Relaxed point defects in Co9Si4B2 (I-42m)

Each is one defect in a periodic cell, named by the atoms that it adds and removes. Nearby atoms may have rearranged, and its site needn't be the most stable one. Unless it was free, the lattice is the bulk crystal's, which may come from another functional.

One interstitial Kr atom (B10Co45KrSi20, net moment 35.2 μB), relaxed in r2SCAN with the lattice free:
76
Lattice="4.3322 4.2348 6.3334 8.5341 0.0271 -4.1521 8.4993 8.6159 -8.4312" pbc="T T T"
Kr 16.569 9.154 -10.238
Co 13.419 6.868 -9.487
Co 14.32 9.256 -9.444
B 12.759 8.623 -8.327
Si 14.126 5.664 -7.499
Co 14.577 7.96 -7.354
Co 17.713 11.096 -7.371
Co 10.288 4.973 -7.332
Co 12.168 6.852 -7.317
Si 9.926 7.209 -7.289
Co 11.046 9.293 -7.317
Co 13.487 10.348 -7.342
Si 15.763 9.915 -7.032
B 12.824 8.597 -6.282
Co 10.288 3.656 -5.298
Co 6.753 4.878 -5.292
Co 13.484 6.845 -5.262
Co 12.284 10.359 -5.262
Co 18.763 12.223 -5.322
Co 9.217 6.057 -5.23
Co 11.102 7.905 -5.209
Co 14.58 9.247 -5.176
Co 16.428 11.125 -5.188
Si 11.498 5.637 -5.053
Si 7.087 7.001 -5.059
Si 10.161 10.001 -5.021
Si 14.172 11.561 -5.025
B 8.573 4.306 -4.229
B 12.862 8.564 -4.169
Co 17.087 8.594 -4.177
Co 8.653 8.463 -3.975
Si 6.949 1.581 -3.709
Si 11.486 11.495 -3.343
Co 4.852 1.773 -3.151
Co 9.199 2.601 -3.236
Co 6.775 3.678 -3.131
Co 10.313 4.937 -3.13
Co 7.915 6.011 -3.142
Co 12.204 6.82 -3.114
Co 14.595 7.912 -3.15
Co 11.138 9.203 -3.109
Co 13.496 10.336 -3.07
Co 15.368 12.222 -3.081
Si 9.97 7.162 -2.877
Si 15.769 9.921 -2.936
Co 4.264 4.292 -2.133
B 8.556 4.289 -2.133
B 12.875 8.567 -2.053
Si 1.344 1.354 -1.28
Si 7.222 7.229 -1.226
Si 15.79 7.243 -1.192
Si 9.896 9.905 -1.221
Co 10.332 3.595 -1.107
Co 6.794 4.965 -1.057
Co 13.534 6.792 -1.082
Co 3.59 1.758 -1.049
Co 7.892 2.72 -1
Co 9.206 6.018 -1.014
Co 11.107 7.905 -1.011
Co 12.166 10.327 -1.005
Si 5.569 2.979 -0.883
Si 11.497 5.629 -0.947
B 8.517 4.292 0.036
B 12.877 8.579 -0.014
Si 2.976 2.942 0.847
Si 5.622 5.593 0.856
Co 10.268 4.868 0.972
Co 7.89 6.022 1.031
Co 12.244 6.834 0.982
Co 6.816 3.584 1.091
Si 9.859 7.21 1.172
Co 4.335 4.233 2.096
B 8.542 4.247 2.11
Co 6.832 4.913 3.145
B 8.559 4.254 4.19
Co 4.347 4.231 6.246
